Relaxed structures from a DFT study of these cases:
- B in place of one Si atom in the top plane of the Si-terminated NbSi2(10-12) surface
- B in place of one Si atom 0.4 Å below the Si-terminated NbSi2(10-12) surface
- B in place of one Si atom 1.9 Å below the Si-terminated NbSi2(10-12) surface
- B in place of one Si atom 4.1 Å below the Si-terminated NbSi2(10-12) surface

They can include metastable forms, forms that only their symmetry keeps from distorting, and reference structures, such as a clean host or a free molecule. Many lattices were held, and may come from another functional. Learned potentials proposed many of the starting structures, and made any amorphous part.

A slab (1 B, 24 Nb and 51 Si atoms), relaxed in rev-vdW-DF2 with the first 24 atoms held:
76
Lattice="9.6135 0 0 0 10.6258 0 0 0 23.9" pbc="T T F"
Si 1.15 6.619 5.537
Si 5.957 6.619 5.537
Si 3.553 10.208 5.5
Si 8.36 10.208 5.5
Si 2.403 2.51 5.987
Si 7.21 2.51 5.987
Si 3.657 5.579 6.362
Si 8.464 5.579 6.362
Nb 1.202 9.098 6.381
Nb 6.008 9.098 6.381
Nb 0 1.47 6.812
Nb 4.807 1.47 6.812
Nb 1.202 4.468 7.243
Nb 6.008 4.468 7.243
Si 3.657 7.987 7.262
Si 8.464 7.987 7.262
Si 2.403 0.43 7.637
Si 7.21 0.43 7.637
Si 3.553 3.358 8.124
Si 8.36 3.358 8.124
Si 1.15 6.947 8.087
Si 5.957 6.947 8.087
Si 0 9.874 8.573
Si 4.807 9.874 8.573
Si 1.254 2.301 8.931
Si 6.055 2.3 8.925
Nb 3.592 5.832 8.976
Nb 8.399 5.832 8.98
Nb 2.392 8.823 9.416
Nb 7.199 8.825 9.414
Nb 3.598 1.197 9.832
Nb 8.403 1.192 9.84
Si 1.244 4.713 9.827
Si 6.045 4.712 9.823
Si 4.797 7.8 10.222
Si 9.602 7.802 10.222
Si 1.133 0.093 10.728
Si 5.942 0.087 10.724
Si 3.56 3.691 10.695
Si 8.381 3.677 10.673
Si 2.384 6.619 11.151
Si 7.187 6.622 11.163
Nb 6.002 2.573 11.529
Nb 1.202 2.584 11.554
Si 3.653 9.695 11.564
Si 8.457 9.69 11.57
Nb 4.809 5.604 11.977
Nb 9.606 5.604 11.979
Si 3.658 1.476 12.427
Nb 1.18 8.569 12.415
Nb 5.983 8.57 12.424
Si 8.464 1.482 12.452
Si 7.197 4.542 12.738
Si 2.395 4.558 12.794
Si 1.183 0.393 13.346
Si 6 0.42 13.326
Si 3.535 7.465 13.27
Si 8.332 7.463 13.284
Si 0.012 3.336 13.804
Si 4.817 3.319 13.81
Nb 3.585 9.931 14.147
Nb 8.383 9.925 14.154
Si 1.219 6.477 14.289
Si 5.977 6.563 14.385
Nb 2.411 2.346 14.51
Nb 7.196 2.411 14.508
B 6.191 4.554 14.859
Nb 3.639 5.308 14.907
Nb 8.407 5.305 14.922
Si 1.208 8.969 15.046
Si 6.009 9.041 15.069
Si 0.054 1.329 15.308
Si 4.888 1.304 15.326
Si 1.188 4.406 15.699
Si 3.898 7.746 15.671
Si 8.729 7.743 15.678

A slab (1 B, 24 Nb and 51 Si atoms), relaxed in rev-vdW-DF2 with the first 24 atoms held:
76
Lattice="9.6135 0 0 0 10.6258 0 0 0 23.9" pbc="T T F"
Si 1.15 6.619 5.537
Si 5.957 6.619 5.537
Si 3.553 10.208 5.5
Si 8.36 10.208 5.5
Si 2.403 2.51 5.987
Si 7.21 2.51 5.987
Si 3.657 5.579 6.362
Si 8.464 5.579 6.362
Nb 1.202 9.098 6.381
Nb 6.008 9.098 6.381
Nb 0 1.47 6.812
Nb 4.807 1.47 6.812
Nb 1.202 4.468 7.243
Nb 6.008 4.468 7.243
Si 3.657 7.987 7.262
Si 8.464 7.987 7.262
Si 2.403 0.43 7.637
Si 7.21 0.43 7.637
Si 3.553 3.358 8.124
Si 8.36 3.358 8.124
Si 1.15 6.947 8.087
Si 5.957 6.947 8.087
Si 0 9.874 8.573
Si 4.807 9.874 8.573
Si 1.258 2.306 8.944
Si 6.061 2.304 8.927
Nb 3.596 5.83 8.978
Nb 8.401 5.831 8.974
Nb 2.389 8.826 9.42
Nb 7.198 8.826 9.412
Nb 3.594 1.2 9.836
Nb 8.42 1.209 9.815
Si 1.246 4.707 9.836
Si 6.052 4.719 9.825
Si 4.794 7.799 10.219
Si 9.605 7.8 10.203
Si 1.147 0.103 10.735
Si 5.925 0.095 10.721
Si 3.542 3.69 10.699
Si 8.369 3.7 10.705
Si 2.391 6.619 11.146
Si 7.196 6.622 11.154
Si 8.457 9.659 11.545
Nb 1.202 2.579 11.59
Nb 6.014 2.591 11.563
Si 3.664 9.685 11.563
Nb 0.006 5.615 11.982
Nb 4.813 5.607 11.967
Si 8.307 1.411 12.318
Si 3.67 1.483 12.435
Nb 1.174 8.556 12.392
Nb 5.997 8.579 12.409
Si 2.402 4.575 12.79
Si 7.198 4.574 12.807
Si 3.536 7.465 13.272
Si 8.344 7.469 13.28
Si 1.3 0.266 13.426
Si 5.964 0.392 13.351
Si 4.783 3.341 13.795
Si 0.047 3.51 13.872
B 9.466 1.506 14.046
Nb 8.388 9.963 14.092
Nb 3.609 9.929 14.156
Si 1.195 6.488 14.307
Si 5.986 6.496 14.292
Nb 2.375 2.372 14.463
Nb 7.211 2.364 14.454
Nb 3.615 5.317 14.929
Nb 8.396 5.359 14.97
Si 6.053 8.973 15.047
Si 1.267 8.914 15.067
Si 4.865 1.358 15.324
Si 5.988 4.407 15.681
Si 3.983 7.741 15.679
Si 8.738 7.812 15.677
Si 1.216 4.47 15.756

A slab (1 B, 24 Nb and 51 Si atoms), relaxed in rev-vdW-DF2 with the first 24 atoms held:
76
Lattice="9.6135 0 0 0 10.6258 0 0 0 23.9" pbc="T T F"
Si 1.15 6.619 5.537
Si 5.957 6.619 5.537
Si 3.553 10.208 5.5
Si 8.36 10.208 5.5
Si 2.403 2.51 5.987
Si 7.21 2.51 5.987
Si 3.657 5.579 6.362
Si 8.464 5.579 6.362
Nb 1.202 9.098 6.381
Nb 6.008 9.098 6.381
Nb 0 1.47 6.812
Nb 4.807 1.47 6.812
Nb 1.202 4.468 7.243
Nb 6.008 4.468 7.243
Si 3.657 7.987 7.262
Si 8.464 7.987 7.262
Si 2.403 0.43 7.637
Si 7.21 0.43 7.637
Si 3.553 3.358 8.124
Si 8.36 3.358 8.124
Si 1.15 6.947 8.087
Si 5.957 6.947 8.087
Si 0 9.874 8.573
Si 4.807 9.874 8.573
Si 1.25 2.3 8.926
Si 6.056 2.301 8.947
Nb 3.592 5.832 8.969
Nb 8.396 5.833 8.978
Nb 2.393 8.823 9.414
Nb 7.196 8.822 9.413
Nb 3.601 1.201 9.843
Nb 8.409 1.196 9.827
Si 1.243 4.711 9.823
Si 6.043 4.708 9.83
Si 4.789 7.802 10.221
Si 9.601 7.797 10.218
Si 1.14 0.09 10.724
Si 5.946 0.1 10.732
Si 3.552 3.691 10.679
Si 8.359 3.687 10.696
Si 2.394 6.615 11.153
Si 7.182 6.61 11.156
Nb 1.204 2.577 11.536
Nb 6.002 2.594 11.581
Si 3.652 9.714 11.566
Si 8.458 9.685 11.559
Nb 0.001 5.61 11.964
Nb 4.809 5.551 12.014
Si 8.484 1.463 12.412
Nb 1.185 8.568 12.407
Nb 5.985 8.565 12.398
Si 3.706 1.549 12.466
Si 2.392 4.535 12.758
Si 7.187 4.548 12.8
Si 3.545 7.466 13.249
Si 1.199 0.396 13.346
Si 8.334 7.457 13.269
Si 5.996 0.361 13.372
B 4.799 3.394 13.733
Si 9.603 3.354 13.766
Nb 3.577 9.929 14.134
Nb 8.39 9.927 14.135
Si 1.181 6.472 14.293
Si 6 6.488 14.315
Nb 7.209 2.357 14.436
Nb 2.397 2.406 14.469
Nb 3.612 5.237 14.87
Nb 8.401 5.304 14.928
Si 1.211 8.941 15.039
Si 5.995 8.935 15.031
Si 4.802 1.658 15.092
Si 0.049 1.359 15.278
Si 5.887 4.253 15.507
Si 3.803 7.704 15.648
Si 1.159 4.405 15.679
Si 8.693 7.739 15.666

A slab (1 B, 24 Nb and 51 Si atoms), relaxed in rev-vdW-DF2 with the first 24 atoms held:
76
Lattice="9.6135 0 0 0 10.6258 0 0 0 23.9" pbc="T T F"
Si 1.15 6.619 5.537
Si 5.957 6.619 5.537
Si 3.553 10.208 5.5
Si 8.36 10.208 5.5
Si 2.403 2.51 5.987
Si 7.21 2.51 5.987
Si 3.657 5.579 6.362
Si 8.464 5.579 6.362
Nb 1.202 9.098 6.381
Nb 6.008 9.098 6.381
Nb 0 1.47 6.812
Nb 4.807 1.47 6.812
Nb 1.202 4.468 7.243
Nb 6.008 4.468 7.243
Si 3.657 7.987 7.262
Si 8.464 7.987 7.262
Si 2.403 0.43 7.637
Si 7.21 0.43 7.637
Si 3.553 3.358 8.124
Si 8.36 3.358 8.124
Si 1.15 6.947 8.087
Si 5.957 6.947 8.087
Si 0 9.874 8.573
Si 4.807 9.874 8.573
Si 1.248 2.292 8.929
Si 6.054 2.298 8.928
Nb 3.596 5.831 8.972
Nb 8.411 5.834 8.972
Nb 2.387 8.826 9.413
Nb 7.216 8.844 9.454
Nb 3.594 1.192 9.832
Nb 8.398 1.176 9.827
Si 1.245 4.709 9.819
Si 6.056 4.709 9.821
Si 4.79 7.797 10.215
Si 9.545 7.876 10.262
Si 1.041 0.045 10.748
Si 5.97 0.092 10.73
Si 3.555 3.686 10.688
Si 8.368 3.666 10.686
Si 2.374 6.623 11.145
Si 7.193 6.603 11.137
Nb 1.207 2.565 11.532
Nb 6.008 2.575 11.538
Si 3.651 9.686 11.554
B 8.454 9.688 11.564
Nb 0.005 5.583 11.957
Nb 4.807 5.599 11.96
Si 8.463 1.348 12.383
Si 3.655 1.467 12.423
Nb 1.15 8.568 12.406
Nb 6.029 8.578 12.369
Si 2.387 4.544 12.788
Si 7.197 4.539 12.778
Si 8.35 7.452 13.202
Si 1.196 0.378 13.318
Si 5.981 0.38 13.32
Si 3.526 7.452 13.26
Si 9.598 3.316 13.745
Si 4.799 3.331 13.771
Nb 8.383 9.886 14.005
Nb 3.577 9.911 14.137
Si 1.182 6.466 14.285
Si 5.992 6.464 14.277
Nb 2.399 2.328 14.498
Nb 7.215 2.324 14.47
Nb 3.608 5.292 14.928
Nb 8.41 5.289 14.912
Si 1.182 8.946 15.03
Si 6.036 8.92 14.998
Si 0.031 1.298 15.248
Si 4.861 1.324 15.282
Si 8.672 7.737 15.612
Si 1.161 4.371 15.658
Si 5.99 4.376 15.665
Si 3.894 7.723 15.657

A slab (1 B, 24 Nb and 51 Si atoms), relaxed in rev-vdW-DF2 with the first 24 atoms held:
76
Lattice="9.6135 0 0 0 10.6258 0 0 0 23.9" pbc="T T F"
Si 1.15 6.619 5.537
Si 5.957 6.619 5.537
Si 3.553 10.208 5.5
Si 8.36 10.208 5.5
Si 2.403 2.51 5.987
Si 7.21 2.51 5.987
Si 3.657 5.579 6.362
Si 8.464 5.579 6.362
Nb 1.202 9.098 6.381
Nb 6.008 9.098 6.381
Nb 0 1.47 6.812
Nb 4.807 1.47 6.812
Nb 1.202 4.468 7.243
Nb 6.008 4.468 7.243
Si 3.657 7.987 7.262
Si 8.464 7.987 7.262
Si 2.403 0.43 7.637
Si 7.21 0.43 7.637
Si 3.553 3.358 8.124
Si 8.36 3.358 8.124
Si 1.15 6.947 8.087
Si 5.957 6.947 8.087
Si 0 9.874 8.573
Si 4.807 9.874 8.573
Si 1.251 2.318 8.928
Si 6.064 2.296 8.938
Nb 3.583 5.833 8.974
Nb 8.395 5.827 8.963
Nb 2.404 8.814 9.387
Nb 7.186 8.821 9.358
Nb 3.614 1.206 9.837
Si 1.232 4.713 9.833
Si 6.043 4.724 9.826
Nb 8.421 1.196 9.85
Si 4.785 7.811 10.203
Si 9.563 7.83 10.212
Si 1.205 0.11 10.53
Si 3.533 3.7 10.699
Si 8.348 3.707 10.686
Si 6.037 0.064 10.762
Si 2.346 6.644 11.134
Si 7.179 6.685 11.113
Nb 5.981 2.602 11.546
Nb 1.184 2.574 11.571
Si 3.646 9.721 11.553
B 9.502 0.079 12.029
Nb 4.796 5.635 11.97
Nb 9.601 5.616 11.975
Si 3.64 1.499 12.448
Si 8.319 1.635 12.435
Nb 1.137 8.621 12.381
Nb 5.902 8.551 12.425
Si 2.366 4.573 12.788
Si 7.167 4.598 12.783
Si 8.336 7.607 13.104
Si 6.017 0.38 13.338
Si 3.476 7.473 13.265
Si 1.22 0.374 13.632
Si 4.801 3.376 13.797
Si 9.598 3.358 13.795
Nb 3.579 9.933 14.14
Nb 8.412 9.985 14.095
Si 1.165 6.485 14.264
Si 5.971 6.503 14.299
Nb 2.4 2.409 14.535
Nb 7.192 2.38 14.548
Nb 3.583 5.333 14.932
Nb 8.387 5.34 14.908
Si 1.152 8.879 15.04
Si 6.022 8.946 15.045
Si 4.837 1.345 15.275
Si 9.593 1.455 15.399
Si 8.438 7.789 15.569
Si 1.144 4.447 15.699
Si 5.964 4.444 15.701
Si 3.909 7.755 15.68
